Relaxed structures: Amm2 KNbO3(010) on Pbam PbZrO3(001)

3 cells of KNbO3(010) on 1 of PbZrO3(001), with [001] along [100]; the film is strained by +3.1% and −0.8% in the plane and +0.1% along its normal. The learned potential PET-MAD placed the film on the substrate, for up to three pairs of terminations. DFT then relaxed up to 6 Å on each side of the interface, with the rest of the substrate held and the rest of the film rigid, and the same atoms of each slab alone.

The interface (21 K, 21 Nb, 135 O, 24 Pb and 24 Zr atoms), relaxed in r2SCAN+rVV10:
225
Lattice="5.8805 0 0 0 11.8044 0 0 0 57.6" pbc="T T F"
Pb 0.816 1.592 6.529
Pb 3.759 4.315 6.528
O 4.185 7.847 6.832
O 1.24 9.854 6.832
Pb 1.85 7.668 6.87
Pb 4.792 10.034 6.865
O 4.606 2.264 6.995
O 1.671 3.641 6.994
O 0.28 0.316 8.421
O 3.228 5.578 8.427
O 0.258 6.092 8.663
O 3.192 11.617 8.659
Zr 4.489 7.271 8.798
Zr 1.544 10.436 8.797
Zr 4.364 1.495 8.932
Zr 1.427 4.406 8.931
O 2.529 8.52 8.937
O 5.467 9.186 8.936
O 2.973 2.888 9.438
O 0.034 3.013 9.436
O 4.71 1.018 10.941
Pb 1.242 1.543 10.919
Pb 4.179 4.365 10.919
O 1.774 4.884 10.942
O 4.12 7.146 10.861
Pb 1.685 7.46 10.93
Pb 4.629 10.252 10.932
O 1.182 10.557 10.861
O 0.182 2.816 12.703
O 3.122 3.086 12.703
O 2.759 8.718 12.703
O 5.699 8.989 12.703
Zr 4.36 1.469 12.968
Zr 1.42 4.433 12.968
Zr 4.46 7.371 12.968
Zr 1.52 10.335 12.968
O 2.94 0 13.149
O 0 5.902 13.149
O 0 0 13.356
O 2.94 5.902 13.356
Pb 1.189 1.45 15.014
O 4.562 1.858 15.014
O 1.622 4.045 15.014
Pb 4.129 4.452 15.014
Pb 1.752 7.352 15.014
O 4.259 7.76 15.014
O 1.319 9.947 15.014
Pb 4.692 10.354 15.014
O 0 0 16.671
O 2.94 5.902 16.671
O 2.94 0 16.878
O 0 5.902 16.878
Zr 4.36 1.469 17.059
Zr 1.42 4.433 17.059
Zr 4.46 7.371 17.059
Zr 1.52 10.335 17.059
O 0.182 2.816 17.324
O 3.122 3.086 17.324
O 2.759 8.718 17.324
O 5.699 8.989 17.324
O 4.705 1.11 19.11
Pb 1.231 1.52 19.11
Pb 4.172 4.382 19.11
O 1.764 4.792 19.11
O 4.116 7.013 19.11
Pb 1.709 7.422 19.11
Pb 4.649 10.284 19.11
O 1.176 10.694 19.11
O 0.182 2.816 20.896
O 3.122 3.086 20.896
O 2.759 8.718 20.896
O 5.699 8.989 20.896
Zr 4.36 1.469 21.161
Zr 1.42 4.433 21.161
Zr 4.46 7.371 21.161
Zr 1.52 10.335 21.161
O 2.94 0 21.342
O 0 5.902 21.342
O 0 0 21.549
O 2.94 5.902 21.549
Pb 1.189 1.45 23.207
O 4.562 1.858 23.207
O 1.622 4.045 23.207
Pb 4.129 4.452 23.207
Pb 1.752 7.352 23.207
O 4.259 7.76 23.207
O 1.319 9.947 23.207
Pb 4.692 10.354 23.207
O 0 0 24.864
O 2.94 5.902 24.864
O 2.905 0.017 25.023
Zr 4.327 1.437 25.237
Zr 1.482 4.426 25.222
O 5.786 5.795 25.288
Zr 4.43 7.446 25.276
Zr 1.491 10.333 25.264
O 3.161 3.108 25.37
O 2.761 8.711 25.478
O 5.774 8.909 25.508
O 0.197 2.823 25.588
Pb 4.475 4.473 27.066
O 4.486 1.3 27.334
O 1.922 4.671 27.28
O 4.048 7.033 27.34
Pb 1.17 1.551 27.385
Pb 1.607 7.676 27.417
O 1.387 10.477 27.352
Pb 4.494 10.318 27.866
O 0.121 2.937 28.963
O 5.779 5.747 29.083
Zr 1.525 4.521 29.165
O 2.908 8.841 29.243
O 5.753 8.826 29.243
Zr 4.389 1.612 29.325
Zr 4.405 7.191 29.32
Zr 1.492 10.441 29.378
O 5.813 11.795 29.426
O 3.007 0.008 29.612
O 2.933 3.015 29.636
O 2.756 6 29.941
O 4.955 2.171 31.492
O 5.003 6.653 31.513
O 1.423 10.221 31.517
K 3.464 4.405 31.926
K 3.198 8.374 32.302
K 3.251 0.324 32.363
O 0.619 4.369 32.569
Nb 0.202 2.414 32.865
Nb 0.226 6.346 32.882
O 0.524 0.476 33
O 0.548 8.27 33.071
Nb 0.525 10.277 33.082
O 4.65 10.267 33.957
O 2.064 2.43 34.096
O 2.084 6.301 34.091
O 4.927 2.541 34.27
O 4.934 6.193 34.279
O 1.88 10.299 34.37
Nb 3.222 2.428 35.547
Nb 3.233 6.321 35.547
O 3.526 0.438 35.599
O 3.515 8.305 35.597
Nb 3.375 10.278 35.644
K 0.418 0.508 35.68
K 0.415 4.376 35.666
O 3.451 4.366 35.7
K 0.424 8.258 35.696
O 1.98 6.354 36.949
O 1.977 2.373 36.952
O 2.082 10.271 37.026
O 4.987 10.275 36.996
O 4.951 2.398 37.08
O 4.95 6.347 37.08
O 0.603 0.421 38.442
K 3.379 0.447 38.441
Nb 0.33 2.455 38.442
O 0.603 4.356 38.442
K 3.379 4.382 38.441
Nb 0.33 6.39 38.442
O 0.603 8.291 38.442
K 3.379 8.317 38.441
Nb 0.33 10.324 38.442
O 4.989 2.383 39.845
O 4.989 6.318 39.845
O 4.989 10.253 39.845
O 2.045 2.388 39.889
O 2.045 6.323 39.889
O 2.045 10.258 39.889
K 0.439 0.447 41.287
O 3.544 0.421 41.287
Nb 3.27 2.455 41.287
K 0.439 4.382 41.287
O 3.544 4.356 41.287
Nb 3.27 6.39 41.287
K 0.439 8.317 41.287
O 3.544 8.291 41.287
Nb 3.27 10.324 41.287
O 2.049 2.383 42.69
O 4.985 2.388 42.734
O 2.049 6.318 42.69
O 4.985 6.323 42.734
O 2.049 10.253 42.69
O 4.985 10.258 42.734
O 0.603 0.421 44.132
K 3.379 0.447 44.132
Nb 0.33 2.455 44.133
O 0.603 4.356 44.132
K 3.379 4.382 44.132
Nb 0.33 6.39 44.133
O 0.603 8.291 44.132
K 3.379 8.317 44.132
Nb 0.33 10.324 44.133
O 4.989 2.383 45.535
O 4.989 6.318 45.535
O 4.989 10.253 45.535
O 2.045 2.388 45.579
O 2.045 6.323 45.579
O 2.045 10.258 45.579
K 0.471 0.436 46.927
K 0.471 4.371 46.927
K 0.471 8.305 46.927
O 3.538 0.421 46.958
Nb 3.283 2.418 46.984
O 3.538 4.356 46.958
Nb 3.283 6.353 46.984
O 3.538 8.29 46.958
Nb 3.283 10.288 46.984
O 5.014 2.39 48.301
O 5.014 6.325 48.301
O 5.014 10.26 48.301
O 2.171 2.394 48.474
O 2.171 6.329 48.474
O 2.171 10.264 48.474
Nb 0.292 2.392 49.715
Nb 0.292 6.327 49.715
Nb 0.292 10.261 49.715
O 0.744 0.427 49.815
O 0.744 4.362 49.815
O 0.744 8.297 49.815
K 3.426 0.429 50.081
K 3.426 4.364 50.081
K 3.426 8.298 50.081
O 5.035 2.396 51.06
O 5.035 6.33 51.06
O 5.035 10.265 51.06

The strained slab of Amm2 KNbO3(010) alone (21 K, 21 Nb and 63 O atoms), relaxed in r2SCAN+rVV10:
105
Lattice="5.8805 0 0 0 11.8044 0 0 0 33.6" pbc="T T F"
O 5 2.424 7.031
O 5 6.359 7.031
O 5.001 10.293 7.031
K 3.39 0.456 7.995
K 3.39 4.391 7.994
K 3.39 8.326 7.994
O 0.697 0.457 8.279
O 0.696 4.391 8.278
O 0.696 8.326 8.278
Nb 0.245 2.424 8.386
Nb 0.245 6.359 8.386
Nb 0.245 10.294 8.386
O 2.14 2.423 9.586
O 2.14 6.357 9.586
O 2.14 10.293 9.586
O 4.966 2.424 9.8
O 4.966 6.359 9.799
O 4.966 10.293 9.799
O 3.479 0.455 11.132
Nb 3.225 2.425 11.098
O 3.479 4.39 11.132
Nb 3.225 6.359 11.098
O 3.479 8.325 11.132
Nb 3.225 10.294 11.098
K 0.394 0.463 11.165
K 0.394 4.397 11.165
K 0.394 8.332 11.165
O 1.935 2.418 12.455
O 1.935 6.353 12.455
O 1.935 10.288 12.455
O 4.895 2.423 12.585
O 4.895 6.358 12.585
O 4.895 10.293 12.585
O 0.541 0.44 13.959
K 3.317 0.466 13.959
Nb 0.267 2.473 13.959
O 0.541 4.375 13.959
K 3.317 4.401 13.959
Nb 0.267 6.408 13.959
O 0.541 8.309 13.959
K 3.317 8.335 13.959
Nb 0.267 10.343 13.959
O 1.982 2.407 15.406
O 4.927 2.402 15.362
O 1.982 6.342 15.406
O 4.927 6.337 15.362
O 1.982 10.277 15.406
O 4.927 10.271 15.362
O 3.481 0.44 16.804
K 0.376 0.466 16.804
Nb 3.207 2.473 16.804
K 0.376 4.401 16.804
O 3.481 4.375 16.804
Nb 3.207 6.408 16.804
K 0.376 8.335 16.804
O 3.481 8.309 16.804
Nb 3.207 10.343 16.804
O 1.986 2.402 18.207
O 1.986 6.337 18.207
O 1.986 10.271 18.207
O 4.923 2.407 18.251
O 4.923 6.342 18.251
O 4.923 10.277 18.251
O 0.541 0.44 19.649
K 3.317 0.466 19.649
Nb 0.267 2.473 19.649
O 0.541 4.375 19.649
K 3.317 4.401 19.649
Nb 0.267 6.408 19.649
O 0.541 8.309 19.649
K 3.317 8.335 19.649
Nb 0.267 10.343 19.649
O 1.982 2.407 21.096
O 4.927 2.402 21.052
O 1.982 6.342 21.096
O 4.927 6.337 21.052
O 1.982 10.277 21.096
O 4.927 10.271 21.052
K 0.408 0.454 22.444
K 0.408 4.389 22.444
K 0.408 8.324 22.444
O 3.476 0.439 22.475
Nb 3.22 2.437 22.501
O 3.476 4.374 22.475
Nb 3.22 6.372 22.501
O 3.476 8.309 22.475
Nb 3.22 10.306 22.501
O 4.952 2.409 23.818
O 4.952 6.344 23.818
O 4.952 10.279 23.818
O 2.109 2.413 23.991
O 2.109 6.347 23.991
O 2.109 10.282 23.991
Nb 0.23 2.41 25.231
Nb 0.23 6.345 25.231
Nb 0.23 10.28 25.231
O 0.682 0.446 25.332
O 0.682 4.381 25.332
O 0.682 8.316 25.332
K 3.363 0.447 25.598
K 3.363 4.382 25.598
K 3.363 8.317 25.598
O 4.973 2.414 26.577
O 4.973 6.349 26.577
O 4.973 10.284 26.577

The interface (21 K, 21 Nb, 135 O, 24 Pb and 24 Zr atoms), relaxed in r2SCAN+rVV10:
225
Lattice="5.8805 0 0 0 11.8044 0 0 0 57.6" pbc="T T F"
Pb 1.123 1.361 6.644
Pb 4.069 4.543 6.652
Pb 1.805 7.257 6.659
Pb 4.75 10.448 6.658
O 4.814 0.945 6.782
O 1.878 4.953 6.783
O 3.997 6.843 6.785
O 1.06 10.867 6.784
O 0.334 2.697 8.464
O 3.272 3.201 8.462
O 2.614 8.608 8.464
O 5.556 9.095 8.459
Zr 4.384 1.483 8.749
Zr 1.443 4.419 8.749
Zr 4.435 7.383 8.748
Zr 1.496 10.324 8.749
O 5.875 5.896 8.817
O 2.944 11.802 8.82
O 2.935 5.903 9.287
O 5.878 11.8 9.288
Pb 1.174 1.439 10.824
O 4.551 1.85 10.812
O 1.608 4.05 10.812
Pb 4.113 4.468 10.824
Pb 1.763 7.347 10.826
O 4.275 7.749 10.811
O 1.337 9.956 10.812
Pb 4.701 10.369 10.826
O 0 0 12.476
O 2.94 5.902 12.476
O 2.94 0 12.683
O 0 5.902 12.683
Zr 4.36 1.469 12.863
Zr 1.42 4.433 12.863
Zr 4.46 7.371 12.863
Zr 1.52 10.335 12.863
O 0.182 2.816 13.128
O 3.122 3.086 13.128
O 2.759 8.718 13.128
O 5.699 8.989 13.128
O 4.705 1.11 14.914
Pb 1.231 1.52 14.914
Pb 4.172 4.382 14.914
O 1.764 4.792 14.914
O 4.116 7.013 14.914
Pb 1.709 7.422 14.914
Pb 4.649 10.284 14.914
O 1.176 10.694 14.914
O 0.182 2.816 16.7
O 3.122 3.086 16.7
O 2.759 8.718 16.7
O 5.699 8.989 16.7
Zr 4.36 1.469 16.965
Zr 1.42 4.433 16.965
Zr 4.46 7.371 16.965
Zr 1.52 10.335 16.965
O 2.94 0 17.146
O 0 5.902 17.146
O 0 0 17.353
O 2.94 5.902 17.353
Pb 1.189 1.45 19.011
O 4.562 1.858 19.011
O 1.622 4.045 19.011
Pb 4.129 4.452 19.011
Pb 1.752 7.352 19.011
O 4.259 7.76 19.011
O 1.319 9.947 19.011
Pb 4.692 10.354 19.011
O 0 0 20.669
O 2.94 5.902 20.669
O 2.94 0 20.876
O 0 5.902 20.876
Zr 4.36 1.469 21.056
Zr 1.42 4.433 21.056
Zr 4.46 7.371 21.056
Zr 1.52 10.335 21.056
O 0.182 2.816 21.321
O 3.122 3.086 21.321
O 2.759 8.718 21.321
O 5.699 8.989 21.321
O 4.705 1.11 23.107
Pb 1.231 1.52 23.107
Pb 4.172 4.382 23.107
O 1.764 4.792 23.107
O 4.116 7.013 23.107
Pb 1.709 7.422 23.107
Pb 4.649 10.284 23.107
O 1.176 10.694 23.107
O 5.74 8.938 24.78
O 0.126 2.849 24.863
O 3.101 3.075 24.936
Zr 1.417 4.391 25.146
Zr 4.495 7.363 25.113
O 2.734 8.664 25.106
Zr 4.379 1.462 25.168
O 0.095 5.95 25.183
Zr 1.472 10.386 25.168
O 2.936 11.774 25.29
O 5.803 11.73 25.497
O 3.034 5.854 25.588
Pb 1.639 7.389 27.027
O 4.407 1.618 27.249
O 1.426 4.254 27.239
Pb 4.102 4.487 27.246
O 4.81 7.594 27.187
O 1.149 9.971 27.235
Pb 4.614 10.594 27.277
Pb 1.363 1.489 27.784
O 2.998 5.897 28.813
O 2.825 8.665 28.991
Zr 4.463 7.446 29.077
O 5.832 11.76 29.108
Zr 1.415 4.548 29.223
Zr 1.471 10.138 29.219
O 2.791 11.796 29.195
Zr 4.329 1.549 29.266
O 2.884 2.982 29.321
O 0.088 2.881 29.475
O 5.806 5.914 29.606
O 5.703 8.932 29.823
O 4.386 1.372 31.414
O 2.028 5.128 31.381
O 2.067 9.606 31.408
K 0.527 7.356 31.84
K 0.318 3.271 32.239
K 0.28 11.336 32.214
O 3.573 7.326 32.455
Nb 3.157 5.368 32.75
Nb 3.178 9.3 32.771
O 3.477 3.429 32.889
Nb 3.481 1.427 32.974
O 3.503 11.224 32.958
O 1.723 1.417 33.846
O 5.02 5.386 33.984
O 5.038 9.253 33.981
O 2.002 5.497 34.158
O 2.01 9.146 34.169
O 4.832 1.448 34.263
Nb 0.299 5.38 35.434
Nb 0.308 9.272 35.437
Nb 0.45 1.427 35.534
O 0.602 3.392 35.487
O 0.59 11.26 35.483
K 3.374 3.462 35.569
O 0.528 7.321 35.589
K 3.372 7.329 35.556
K 3.38 11.212 35.586
O 4.935 5.327 36.84
O 4.937 9.309 36.838
O 2.064 1.425 36.884
O 5.04 1.421 36.916
O 2.029 5.351 36.969
O 2.026 9.302 36.969
Nb 3.288 1.474 38.332
K 0.456 3.401 38.331
O 3.561 3.375 38.331
Nb 3.288 5.409 38.332
K 0.456 7.336 38.331
O 3.561 7.31 38.331
Nb 3.288 9.344 38.332
O 3.561 11.245 38.331
K 0.456 11.271 38.331
O 2.066 1.402 39.734
O 2.066 5.337 39.734
O 2.066 9.272 39.734
O 5.003 1.407 39.778
O 5.003 5.342 39.778
O 5.003 9.277 39.778
Nb 0.347 1.474 41.177
O 0.621 3.375 41.176
K 3.397 3.401 41.176
Nb 0.347 5.409 41.177
O 0.621 7.31 41.176
K 3.397 7.336 41.176
Nb 0.347 9.344 41.177
O 0.621 11.245 41.176
K 3.397 11.271 41.176
O 2.062 1.407 42.623
O 5.007 1.402 42.579
O 2.062 5.342 42.623
O 5.007 5.337 42.579
O 2.062 9.277 42.623
O 5.007 9.272 42.579
Nb 3.288 1.474 44.022
K 0.456 3.401 44.021
O 3.561 3.375 44.022
Nb 3.288 5.409 44.022
K 0.456 7.336 44.021
O 3.561 7.31 44.022
Nb 3.288 9.344 44.022
O 3.561 11.245 44.022
K 0.456 11.271 44.021
O 2.066 1.402 45.424
O 2.066 5.337 45.424
O 2.066 9.272 45.424
O 5.003 1.407 45.468
O 5.003 5.342 45.468
O 5.003 9.277 45.468
O 0.616 3.375 46.847
K 3.428 3.39 46.817
O 0.616 7.309 46.847
K 3.428 7.325 46.817
O 0.616 11.244 46.847
K 3.428 11.259 46.817
Nb 0.36 1.437 46.873
Nb 0.36 5.372 46.873
Nb 0.36 9.307 46.873
O 2.091 1.409 48.19
O 2.091 5.344 48.19
O 2.091 9.279 48.19
O 5.129 1.413 48.363
O 5.129 5.348 48.363
O 5.129 9.283 48.363
Nb 3.25 1.411 49.604
Nb 3.25 5.346 49.604
Nb 3.25 9.28 49.604
O 3.702 3.381 49.704
O 3.702 7.316 49.704
O 3.702 11.251 49.704
K 0.503 3.383 49.97
K 0.503 7.317 49.97
K 0.503 11.252 49.97
O 2.113 1.415 50.949
O 2.113 5.349 50.949
O 2.113 9.284 50.949

The interface (21 K, 21 Nb, 135 O, 24 Pb and 24 Zr atoms), relaxed in r2SCAN+rVV10:
225
Lattice="5.8805 0 0 0 11.8044 0 0 0 60.48" pbc="T T F"
O 0.055 2.835 7.863
O 2.994 3.064 7.864
O 2.888 8.742 7.861
O 5.832 8.959 7.851
O 2.938 0.002 8.137
O 5.872 5.895 8.143
Zr 4.312 1.585 8.165
Zr 1.372 4.317 8.166
Zr 4.505 7.492 8.164
Zr 1.564 10.216 8.167
O 2.937 5.903 8.447
O 0.001 11.802 8.447
Pb 1.255 1.322 9.963
Pb 4.201 4.589 9.959
Pb 1.68 7.224 9.971
Pb 4.617 10.495 9.978
O 4.401 1.775 10.104
O 1.453 4.12 10.105
O 4.426 7.681 10.105
O 1.484 10.019 10.107
O 0.002 0 11.702
O 2.937 5.905 11.699
O 5.878 5.901 12.04
O 2.945 11.802 12.038
Zr 4.368 1.481 12.181
Zr 1.427 4.426 12.18
Zr 4.452 7.381 12.18
Zr 1.513 10.328 12.18
O 0.182 2.816 12.437
O 3.122 3.086 12.437
O 2.759 8.718 12.437
O 5.699 8.989 12.437
O 4.705 1.11 14.223
Pb 1.231 1.52 14.223
Pb 4.172 4.382 14.223
O 1.764 4.792 14.223
O 4.116 7.013 14.223
Pb 1.709 7.422 14.223
Pb 4.649 10.284 14.223
O 1.176 10.694 14.223
O 0.182 2.816 16.009
O 3.122 3.086 16.009
O 2.759 8.718 16.009
O 5.699 8.989 16.009
Zr 4.36 1.469 16.275
Zr 1.42 4.433 16.275
Zr 4.46 7.371 16.275
Zr 1.52 10.335 16.275
O 2.94 0 16.455
O 0 5.902 16.455
O 0 0 16.662
O 2.94 5.902 16.662
Pb 1.189 1.45 18.32
O 4.562 1.858 18.32
O 1.622 4.045 18.32
Pb 4.129 4.452 18.32
Pb 1.752 7.352 18.32
O 4.259 7.76 18.32
O 1.319 9.947 18.32
Pb 4.692 10.354 18.32
O 0 0 19.978
O 2.94 5.902 19.978
O 2.94 0 20.185
O 0 5.902 20.185
Zr 4.36 1.469 20.365
Zr 1.42 4.433 20.365
Zr 4.46 7.371 20.365
Zr 1.52 10.335 20.365
O 0.182 2.816 20.63
O 3.122 3.086 20.63
O 2.759 8.718 20.63
O 5.699 8.989 20.63
O 4.705 1.11 22.416
Pb 1.231 1.52 22.416
Pb 4.172 4.382 22.416
O 1.764 4.792 22.416
O 4.116 7.013 22.416
Pb 1.709 7.422 22.416
Pb 4.649 10.284 22.416
O 1.176 10.694 22.416
O 0.182 2.816 24.202
O 3.122 3.086 24.202
O 2.759 8.718 24.202
O 5.699 8.989 24.202
Zr 4.36 1.469 24.468
Zr 1.42 4.433 24.468
Zr 4.46 7.371 24.468
Zr 1.52 10.335 24.468
O 2.94 0 24.648
O 0 5.902 24.648
O 0 0 24.855
O 2.94 5.902 24.855
Pb 4.123 4.47 26.433
Pb 1.167 1.454 26.469
O 4.564 1.841 26.493
O 1.623 4.161 26.542
Pb 1.745 7.422 26.53
O 1.319 9.863 26.503
Pb 4.688 10.375 26.545
O 4.261 7.677 26.561
O 0.113 0.047 28.028
O 3.268 5.628 28.33
O 3.084 11.601 28.351
Zr 4.331 1.451 28.546
Zr 1.426 4.361 28.613
Zr 4.429 7.421 28.65
Zr 1.526 10.327 28.568
O 0.256 6.16 28.667
O 0.041 2.908 28.823
O 2.95 2.893 28.836
O 2.533 8.493 28.752
O 5.504 9.179 28.868
Pb 4.117 4.617 30.377
O 4.778 0.893 30.473
O 1.135 10.88 30.517
O 1.881 4.873 30.591
O 3.974 6.986 30.629
Pb 1.596 7.151 30.555
Pb 1.052 1.372 30.715
Pb 4.84 10.397 30.73
O 0.116 9.078 33.03
O 0.17 1.004 33.068
O 5.793 4.982 33.107
K 4.261 7.085 33.288
K 4.293 2.989 33.975
O 1.585 6.977 34.228
K 4.337 10.932 34.21
O 1.597 3.052 34.316
Nb 1.124 5.02 34.389
Nb 1.192 8.949 34.437
O 1.659 10.915 34.429
Nb 1.232 1.074 34.504
O 3.076 1.111 35.62
O 3.047 5.022 35.617
O 3.057 8.896 35.61
O 0.009 8.945 35.825
O 0.015 1.08 35.855
O 0.036 5.008 35.857
Nb 4.14 5.022 37.101
Nb 4.145 8.919 37.122
O 4.38 10.913 37.141
Nb 4.156 1.086 37.162
O 4.401 3.037 37.173
K 1.319 3.077 37.209
K 1.314 6.972 37.194
O 4.415 6.978 37.208
K 1.312 10.901 37.226
O 2.849 1.068 38.496
O 2.862 5.004 38.478
O 2.856 8.941 38.481
O 5.803 1.068 38.62
O 5.822 5.002 38.627
O 5.817 8.955 38.618
Nb 1.187 1.123 39.993
O 1.46 3.024 39.992
K 4.236 3.05 39.992
Nb 1.187 5.058 39.993
O 1.46 6.959 39.992
K 4.236 6.985 39.992
Nb 1.187 8.993 39.993
O 1.46 10.894 39.992
K 4.236 10.92 39.992
O 2.902 1.057 41.439
O 5.846 1.052 41.395
O 2.902 4.991 41.439
O 5.846 4.986 41.395
O 2.902 8.926 41.439
O 5.846 8.921 41.395
Nb 4.127 1.123 42.838
O 4.401 3.024 42.838
K 1.296 3.05 42.837
Nb 4.127 5.058 42.838
K 1.296 6.985 42.837
O 4.401 6.959 42.838
Nb 4.127 8.993 42.838
K 1.296 10.92 42.837
O 4.401 10.894 42.838
O 2.906 1.052 44.24
O 2.906 4.986 44.24
O 2.906 8.921 44.24
O 5.842 1.057 44.284
O 5.842 4.991 44.284
O 5.842 8.926 44.284
Nb 1.187 1.123 45.683
O 1.46 3.024 45.683
K 4.236 3.05 45.682
Nb 1.187 5.058 45.683
O 1.46 6.959 45.683
K 4.236 6.985 45.682
Nb 1.187 8.993 45.683
O 1.46 10.894 45.683
K 4.236 10.92 45.682
O 2.902 1.057 47.129
O 5.846 1.052 47.085
O 2.902 4.991 47.129
O 5.846 4.986 47.085
O 2.902 8.926 47.129
O 5.846 8.921 47.085
Nb 4.14 1.087 48.534
K 1.328 3.039 48.478
O 4.395 3.024 48.508
Nb 4.14 5.021 48.534
K 1.328 6.974 48.478
O 4.395 6.959 48.508
Nb 4.14 8.956 48.534
K 1.328 10.909 48.478
O 4.395 10.893 48.508
O 5.871 1.058 49.851
O 5.871 4.993 49.851
O 5.871 8.928 49.851
O 3.029 1.062 50.024
O 3.029 4.997 50.024
O 3.029 8.932 50.024
Nb 1.149 1.06 51.265
Nb 1.149 4.995 51.265
Nb 1.149 8.93 51.265
O 1.601 3.031 51.365
O 1.601 6.965 51.365
O 1.601 10.9 51.365
K 4.283 3.032 51.631
K 4.283 6.966 51.631
K 4.283 10.901 51.631
O 0.012 1.064 52.61
O 0.012 4.999 52.61
O 0.012 8.933 52.61
